Relaxed surfaces of SnTeIn2 (I-42d)

Miller indices refer to the conventional cell with roughly a = 6.6 Å, c = 13.1 Å. A slab's termination, or an adsorbate's site, needn't be the most stable one. Unless it was free, the lattice is the bulk crystal's, which may come from another functional.

A (110) slab (12 In, 6 Sn and 6 Te atoms), relaxed in r2SCAN:
24
Lattice="8.1665 0 0 -2.8198 7.6643 0 0 0 26.2139" pbc="T T F"
Sn 2.95 3.801 6.672
Te 5.272 7.633 7.297
In 0.536 2.739 7.782
In 2.714 6.34 7.917
In 3.864 2.876 9.248
Te 6.674 3.868 9.551
Sn 3.948 0.101 9.72
In -1.51 6.817 9.715
Te 2.577 3.933 11.781
Sn 8.068 0.039 11.971
In -0.155 2.849 12.016
In 2.555 6.913 11.982
In 3.965 3.08 14.232
Sn 6.658 3.871 14.243
In -1.564 6.681 14.198
Te 3.987 0.101 14.433
In -0.1 2.985 16.499
Sn 2.538 3.933 16.494
Te 8.083 0.036 16.663
In 2.455 6.708 16.966
In 4.124 2.508 18.297
In -0.874 6.571 18.432
Te 6.682 3.801 18.917
Sn 1.541 7.633 19.542

A (102) slab (20 In, 10 Sn and 10 Te atoms), relaxed in r2SCAN:
40
Lattice="6.6079 0 0 0 18.8175 0 0 0 23.9418" pbc="T T F"
Sn 3.558 7.054 6.669
Sn 3.517 11.833 6.654
Te 3.304 2.303 7.324
Te 3.287 16.501 7.277
In 2.208 9.475 7.572
In 2.099 4.916 7.828
In 1.94 13.897 7.788
In 1.847 18.774 8.088
In 4.75 11.826 9.244
In 4.625 7.116 9.336
Te 6.513 9.422 9.478
Sn 6.439 14.052 9.602
Te 6.46 4.705 9.666
In 4.92 16.397 9.682
In 4.785 2.313 9.846
Sn 6.331 18.808 9.855
Sn 3.21 7.094 11.778
In 1.529 9.349 11.92
Te 3.17 11.81 11.864
In 1.529 0.123 12.022
In 1.692 4.736 11.971
In 1.342 14.145 11.971
Te 3.17 16.48 12.078
Sn 3.21 2.378 12.164
In 4.785 7.159 14.096
Sn 6.331 9.482 14.087
Te 6.46 4.768 14.276
In 4.92 11.893 14.26
Sn 6.439 14.238 14.34
Te 6.513 0.05 14.464
In 4.625 2.356 14.606
In 4.75 16.464 14.698
In 1.847 9.516 15.853
In 2.099 4.556 16.114
In 1.94 14.393 16.154
In 2.208 18.815 16.37
Te 3.304 7.169 16.618
Te 3.287 11.789 16.665
Sn 3.558 2.419 17.273
Sn 3.517 16.457 17.288

A (211) slab (16 In, 8 Sn and 8 Te atoms), relaxed in r2SCAN with the first 12 atoms held:
32
Lattice="8.1665 0 0 0.1464 12.4097 0 0 0 25.4034" pbc="T T F"
Te 1.41 2.67 10.777
In 6.811 3.595 11.257
Te 0.146 10.65 11.499
In 5.548 11.647 11.8
Sn 6.903 6.221 12.22
In 4.248 7.071 12.462
Sn 5.493 1.791 12.942
In 2.838 2.569 13.362
Te 4.23 9.771 13.663
In 1.465 10.695 14.143
Te 2.82 5.341 14.384
In 8.221 6.338 14.686
Sn 8.137 11.598 6.925
Te 7.203 8.884 7.778
In 5.857 0.644 8.12
Te 5.722 3.5 8.493
In 4.553 9.085 8.77
Sn 3.98 11.695 9.441
In 1.257 12.359 9.415
In 3.292 4.491 9.565
Sn 2.817 7.228 9.989
In 8.218 7.942 10.358
Sn 1.466 0.929 15.221
In 6.966 1.79 15.351
Sn 8.114 8.953 15.788
In 5.377 9.605 16.467
Te 7.146 4.418 16.552
In 3.528 2.075 16.872
In 4.324 5.017 17.007
Te 5.563 0.076 17.307
In 2.045 8.318 17.487
Sn 4.507 7.586 18.523

A (111) slab (20 In, 10 Sn and 10 Te atoms), relaxed in r2SCAN with the first 16 atoms held:
40
Lattice="9.345 0 0 -4.6725 14.1871 0 0 0 24.909" pbc="T T F"
In 0.096 0.843 10.479
In 4.576 0.78 10.661
Sn 2.336 2.393 11.121
Te 7.009 2.393 11.121
In 2.24 11.099 11.582
In -2.24 11.035 11.764
Sn 0 12.648 12.224
Te 4.673 12.648 12.224
In 4.769 7.167 12.685
In -0.096 7.104 12.867
Sn -2.336 8.717 13.327
Te 2.336 8.717 13.327
In 2.24 3.236 13.788
In 7.105 3.172 13.97
Sn 0 4.785 14.43
Te 4.673 4.785 14.43
Sn -0.163 0.71 7.589
In -0.16 8.446 7.683
Te 4.732 0.102 7.874
In 2.638 12.826 8.092
In -2.611 13.173 8.065
In 7.336 4.476 8.785
Sn 1.991 10.22 8.878
Te -2.382 10.401 8.942
In 4.425 8.879 9.138
Sn 5.121 6.27 9.967
In 2.599 5.018 10.097
Te 0.084 6.428 10.067
In -0.326 13.307 14.963
In 4.612 13.579 15.01
Sn 6.726 0.628 15.078
Te 2.246 0.937 15.694
In -2.203 9.539 16.038
Sn 4.718 10.951 16.064
In 2.277 9.457 16.215
In 0.266 6.211 16.799
In 4.454 6.464 16.814
Te -0.018 11.167 16.855
Te -2.281 7.256 17.776
Sn 2.265 7.494 18.347
